Relaxed structures: R-3m SnSb2Te4(0001) on Fm-3m ThO2(111)

7 cells of SnSb2Te4(0001) on 9 of ThO2(111), with [5-4-10] along [10-1]; the film is strained by +3.4% and +3.4% in the plane and −4.7% along its normal. The learned potential PET-MAD placed the film on the substrate, for up to three pairs of terminations. DFT then relaxed up to 6 Å on each side of the interface, with the rest of the substrate held and the rest of the film rigid, and the same atoms of each slab alone.

The interface (108 O, 28 Sb, 14 Sn, 56 Te and 54 Th atoms), relaxed in r2SCAN+rVV10:
260
Lattice="11.8573 0 0 -5.9287 10.2688 0 0 0 57.6" pbc="T T F"
O 3.948 0.001 6.603
O 7.9 0.001 6.603
O 11.853 0.001 6.603
O 1.972 3.424 6.603
O 5.924 3.424 6.603
O 9.877 3.424 6.603
O -0.005 6.847 6.603
O 3.948 6.847 6.603
O 7.9 6.847 6.603
Th 1.973 1.14 7.339
Th 5.926 1.14 7.339
Th 9.878 1.14 7.339
Th -0.003 4.563 7.339
Th 3.95 4.563 7.339
Th 7.902 4.563 7.339
Th -1.979 7.986 7.339
Th 1.973 7.986 7.339
Th 5.926 7.986 7.339
O -0.001 2.284 8.18
O 3.951 2.284 8.18
O 7.904 2.284 8.18
O -1.977 5.707 8.18
O 1.975 5.707 8.18
O 5.928 5.707 8.18
O -3.954 9.13 8.18
O -0.001 9.13 8.18
O 3.951 9.13 8.18
O 1.976 1.141 9.69
O 5.929 1.141 9.69
O 9.881 1.141 9.69
O 0 4.563 9.69
O 3.953 4.563 9.69
O 7.905 4.563 9.69
O -1.976 7.986 9.69
O 1.976 7.986 9.69
O 5.929 7.986 9.69
Th -0.002 2.282 10.508
Th 3.95 2.282 10.508
Th 7.903 2.282 10.508
Th -1.978 5.705 10.508
Th 1.974 5.705 10.508
Th 5.927 5.705 10.508
Th -3.955 9.128 10.508
Th -0.002 9.128 10.508
Th 3.95 9.128 10.508
O 0 0 11.325
O 3.952 0 11.325
O 7.905 0 11.325
O -1.976 3.423 11.325
O 1.976 3.423 11.325
O 5.929 3.423 11.325
O -3.952 6.846 11.325
O 0 6.846 11.325
O 3.952 6.846 11.325
O 0 2.282 12.938
O 3.952 2.282 12.938
O 7.905 2.282 12.938
O -1.976 5.705 12.938
O 1.976 5.705 12.938
O 5.929 5.705 12.938
O -3.952 9.128 12.938
O 0 9.128 12.938
O 3.952 9.128 12.938
Th 0 0 13.745
Th 3.952 0 13.745
Th 7.905 0 13.745
Th -1.976 3.423 13.745
Th 1.976 3.423 13.745
Th 5.929 3.423 13.745
Th -3.952 6.846 13.745
Th 0 6.846 13.745
Th 3.952 6.846 13.745
O 1.976 1.141 14.552
O 5.929 1.141 14.552
O 9.881 1.141 14.552
O 0 4.564 14.552
O 3.952 4.564 14.552
O 7.905 4.564 14.552
O -1.976 7.987 14.552
O 1.976 7.987 14.552
O 5.929 7.987 14.552
O 0 0 16.165
O 3.952 0 16.165
O 7.905 0 16.165
O -1.976 3.423 16.165
O 1.976 3.423 16.165
O 5.929 3.423 16.165
O -3.952 6.846 16.165
O 0 6.846 16.165
O 3.952 6.846 16.165
Th 1.976 1.141 16.972
Th 5.929 1.141 16.972
Th 9.881 1.141 16.972
Th 0 4.564 16.972
Th 3.952 4.564 16.972
Th 7.905 4.564 16.972
Th -1.976 7.987 16.972
Th 1.976 7.987 16.972
Th 5.929 7.987 16.972
O 0 2.282 17.779
O 3.952 2.282 17.779
O 7.905 2.282 17.779
O -1.976 5.705 17.779
O 1.976 5.705 17.779
O 5.929 5.705 17.779
O -3.952 9.128 17.779
O 0 9.128 17.779
O 3.952 9.128 17.779
O 1.978 1.14 19.395
O 5.928 1.144 19.395
O 9.882 1.143 19.395
O -0.001 4.563 19.398
O 3.95 4.562 19.395
O 7.904 4.565 19.399
O -1.975 7.987 19.398
O 1.974 7.987 19.395
O 5.93 7.985 19.395
Th -0.002 2.277 20.201
Th 3.953 2.282 20.196
Th 7.904 2.282 20.201
Th -1.976 5.705 20.204
Th 1.977 5.705 20.201
Th 5.925 5.71 20.201
Th -3.952 9.129 20.201
Th 0.006 9.129 20.202
Th 3.952 9.128 20.205
O 3.959 0.003 21.028
O 7.91 0.006 21.022
O 1.975 3.417 21.029
O 5.923 3.427 21.028
O 9.88 3.418 21.028
O -3.955 6.85 21.028
O 0.005 6.847 21.028
O 3.945 6.848 21.022
O 5.931 10.261 21.023
O -0.003 2.261 22.569
O 3.952 2.283 22.569
O 7.892 2.289 22.573
O -1.975 5.705 22.567
O 1.977 5.691 22.573
O 5.912 5.718 22.568
O -3.939 9.136 22.573
O 0.018 9.136 22.569
O 3.951 9.128 22.578
Th 0 0.003 23.4
Th 3.963 0.007 23.387
Th 7.903 -0.001 23.401
Th 1.978 3.41 23.387
Th 5.917 3.429 23.386
Th 9.869 3.416 23.385
Th 0.013 6.839 23.387
Th 3.954 6.845 23.401
Th -3.952 6.861 23.385
O 1.986 1.139 24.147
O 9.855 1.147 24.136
O 5.925 1.151 24.147
O -0.021 4.52 24.107
O 3.946 4.558 24.148
O 7.879 4.607 24.103
O -1.928 7.987 24.107
O 1.984 7.964 24.137
O 5.946 8.008 24.134
Te -0.276 0.801 27.025
Te 3.941 2.321 26.968
Te 8.304 3.672 26.996
Te 0.587 5.422 26.995
Te 4.728 6.727 27.028
Te -2.999 8.136 26.995
Te 1.433 9.697 27.026
Sb 9.055 1.354 28.606
Sb 1.425 2.76 28.594
Sb 5.57 4.277 28.599
Sb -1.992 5.744 28.577
Sb 2.215 7.242 28.602
Sb 6.471 8.646 28.603
Sb -1.121 10.202 28.595
Te 2.238 0.415 30.466
Te 6.434 1.8 30.469
Te -1.111 3.314 30.52
Te 3.135 4.74 30.468
Te 7.32 6.193 30.522
Te -0.331 7.72 30.523
Te 3.936 9.166 30.646
Sn -0.303 0.856 32.347
Sn 3.931 2.323 32.347
Sn 8.166 3.79 32.347
Sn 0.543 5.257 32.347
Sn 4.778 6.723 32.347
Sn -2.844 8.191 32.347
Sn 1.391 9.658 32.347
Te 9.017 1.341 34.142
Te 1.394 2.808 34.142
Te 5.629 4.275 34.142
Te -1.994 5.742 34.142
Te 2.241 7.209 34.142
Te 6.476 8.676 34.142
Te -1.147 10.143 34.142
Sb 2.232 0.369 36.051
Sb 6.467 1.836 36.051
Sb -1.155 3.303 36.051
Sb 3.08 4.77 36.051
Sb 7.314 6.237 36.051
Sb -0.308 7.704 36.051
Sb 3.926 9.171 36.051
Te -0.302 0.857 37.628
Te 3.933 2.324 37.628
Te 8.167 3.79 37.628
Te 0.545 5.257 37.628
Te 4.779 6.724 37.628
Te -2.843 8.191 37.628
Te 1.392 9.658 37.628
Te 9.015 1.342 40.495
Te 1.393 2.809 40.495
Te 5.627 4.276 40.495
Te -1.995 5.743 40.495
Te 2.24 7.21 40.495
Te 6.474 8.677 40.495
Te -1.148 10.144 40.495
Sb 2.236 0.37 42.075
Sb 6.471 1.837 42.075
Sb -1.151 3.304 42.075
Sb 3.083 4.771 42.075
Sb 7.318 6.238 42.075
Sb -0.305 7.705 42.075
Sb 3.93 9.172 42.075
Te -0.299 0.851 43.984
Te 3.936 2.317 43.984
Te 8.17 3.784 43.984
Te 0.548 5.251 43.984
Te 4.783 6.718 43.984
Te -2.84 8.185 43.984
Te 1.395 9.652 43.984
Sn 9.013 1.345 45.785
Sn 1.391 2.812 45.785
Sn 5.625 4.279 45.785
Sn -1.997 5.746 45.785
Sn 2.237 7.213 45.785
Sn 6.472 8.68 45.785
Sn -1.15 10.146 45.785
Te 2.239 0.365 47.578
Te 6.474 1.832 47.578
Te -1.149 3.299 47.578
Te 3.086 4.766 47.578
Te 7.321 6.233 47.578
Te -0.302 7.699 47.578
Te 3.933 9.166 47.578
Sb -0.306 0.86 49.506
Sb 3.929 2.326 49.506
Sb 8.164 3.793 49.506
Sb 0.541 5.26 49.506
Sb 4.776 6.727 49.506
Sb -2.847 8.194 49.506
Sb 1.388 9.661 49.506
Te 9.013 1.342 51.092
Te 1.391 2.809 51.092
Te 5.626 4.276 51.092
Te -1.997 5.743 51.092
Te 2.238 7.21 51.092
Te 6.473 8.677 51.092
Te -1.15 10.144 51.092

The strained slab of R-3m SnSb2Te4(0001) alone (28 Sb, 14 Sn and 56 Te atoms), relaxed in r2SCAN+rVV10:
98
Lattice="11.8573 0 0 -5.9287 10.2688 0 0 0 38.4" pbc="T T F"
Te -0.297 0.852 7.146
Te 3.938 2.318 7.146
Te 8.173 3.785 7.146
Te 0.55 5.252 7.146
Te 4.785 6.719 7.146
Te -2.838 8.186 7.146
Te 1.397 9.653 7.146
Sb 9.018 1.346 8.732
Sb 1.396 2.813 8.732
Sb 5.63 4.28 8.732
Sb -1.992 5.747 8.732
Sb 2.243 7.214 8.732
Sb 6.477 8.681 8.732
Sb -1.145 10.148 8.732
Te 2.241 0.363 10.65
Te 6.476 1.83 10.65
Te -1.147 3.297 10.65
Te 3.088 4.764 10.65
Te 7.323 6.231 10.65
Te -0.3 7.698 10.65
Te 3.935 9.165 10.65
Sn -0.303 0.854 12.48
Sn 3.932 2.321 12.48
Sn 8.166 3.788 12.48
Sn 0.544 5.255 12.48
Sn 4.779 6.722 12.48
Sn -2.844 8.189 12.48
Sn 1.391 9.656 12.48
Te 9.017 1.339 14.275
Te 1.394 2.807 14.275
Te 5.629 4.273 14.275
Te -1.994 5.74 14.275
Te 2.241 7.207 14.275
Te 6.476 8.674 14.275
Te -1.147 10.141 14.275
Sb 2.233 0.367 16.184
Sb 6.468 1.834 16.184
Sb -1.155 3.301 16.184
Sb 3.08 4.768 16.184
Sb 7.314 6.235 16.184
Sb -0.308 7.702 16.184
Sb 3.927 9.169 16.184
Te -0.302 0.855 17.76
Te 3.933 2.322 17.76
Te 8.168 3.789 17.76
Te 0.545 5.256 17.76
Te 4.78 6.723 17.76
Te -2.843 8.19 17.76
Te 1.392 9.657 17.76
Te 9.015 1.34 20.628
Te 1.393 2.807 20.628
Te 5.628 4.274 20.628
Te -1.995 5.741 20.628
Te 2.24 7.208 20.628
Te 6.474 8.675 20.628
Te -1.148 10.142 20.628
Sb 2.236 0.369 22.207
Sb 6.471 1.836 22.207
Sb -1.151 3.303 22.207
Sb 3.083 4.77 22.207
Sb 7.318 6.237 22.207
Sb -0.304 7.704 22.207
Sb 3.93 9.171 22.207
Te -0.299 0.849 24.117
Te 3.936 2.316 24.117
Te 8.171 3.783 24.117
Te 0.548 5.25 24.117
Te 4.783 6.717 24.117
Te -2.84 8.184 24.117
Te 1.395 9.651 24.117
Sn 9.013 1.343 25.918
Sn 1.391 2.81 25.918
Sn 5.626 4.277 25.918
Sn -1.997 5.744 25.918
Sn 2.238 7.211 25.918
Sn 6.472 8.678 25.918
Sn -1.15 10.145 25.918
Te 2.239 0.363 27.711
Te 6.474 1.83 27.711
Te -1.148 3.297 27.711
Te 3.086 4.764 27.711
Te 7.321 6.231 27.711
Te -0.302 7.698 27.711
Te 3.933 9.165 27.711
Sb -0.306 0.858 29.639
Sb 3.929 2.325 29.639
Sb 8.164 3.792 29.639
Sb 0.541 5.259 29.639
Sb 4.776 6.726 29.639
Sb -2.846 8.193 29.639
Sb 1.388 9.66 29.639
Te 9.014 1.341 31.224
Te 1.391 2.808 31.224
Te 5.626 4.274 31.224
Te -1.997 5.742 31.224
Te 2.238 7.208 31.224
Te 6.473 8.675 31.224
Te -1.15 10.142 31.224
